Relaxed surfaces of CTa2Au2 (P-3m1)

Miller indices refer to the conventional cell with roughly a = 3.1 Å, c = 9.1 Å. A slab's termination, or an adsorbate's site, needn't be the most stable one. Unless it was free, the lattice is the bulk crystal's, which may come from another functional.

A (0001) slab (2 Au, 1 C and 2 Ta atoms), relaxed in RPBE:
5
Lattice="3.1705 0 0 -1.5853 2.7457 0 0 0 21.739" pbc="T T F"
Au 0 1.83 7.472
Ta 1.585 0.915 9.673
C 0 0 10.87
Ta 0 1.83 12.066
Au 1.585 0.915 14.267

A (0001) slab with CO added as an adsorbate (6 Au, 4 C, 1 O and 6 Ta atoms), relaxed in RPBE with the first 9 atoms held:
17
Lattice="0 5.4915 0 -4.7558 2.7457 0 0 0 21.739" pbc="T T F"
Au -3.171 1.83 6.222
Au 0 1.83 6.222
Au -1.585 4.576 6.222
Ta -1.585 0.915 8.423
Ta -3.171 3.661 8.423
Ta 0 3.661 8.423
C 0 0 9.62
C -1.585 2.746 9.62
C -3.171 5.491 9.62
Ta 0 1.837 10.811
Ta -1.58 4.573 10.81
Ta -3.176 7.318 10.81
Au -3.169 3.658 12.96
Au -1.585 6.404 12.96
Au -0.002 3.658 13.131
C -0.002 3.641 15.163
O -0.004 3.628 16.316

A (0001) slab with CO added as an adsorbate (6 Au, 4 C, 1 O and 6 Ta atoms), relaxed in RPBE with the first 9 atoms held:
17
Lattice="0 5.4915 0 -4.7558 2.7457 0 0 0 21.739" pbc="T T F"
Au -3.171 1.83 6.222
Au 0 1.83 6.222
Au -1.585 4.576 6.222
Ta -1.585 0.915 8.423
Ta -3.171 3.661 8.423
Ta 0 3.661 8.423
C 0 0 9.62
C -1.585 2.746 9.62
C -3.171 5.491 9.62
Ta -3.169 1.829 10.786
Ta -4.748 4.595 10.83
Ta -1.597 4.56 10.83
Au -1.584 0.914 12.96
Au -3.18 3.613 13.057
Au -4.719 6.439 13.057
C -3.967 2.29 14.811
O -3.957 2.285 15.973
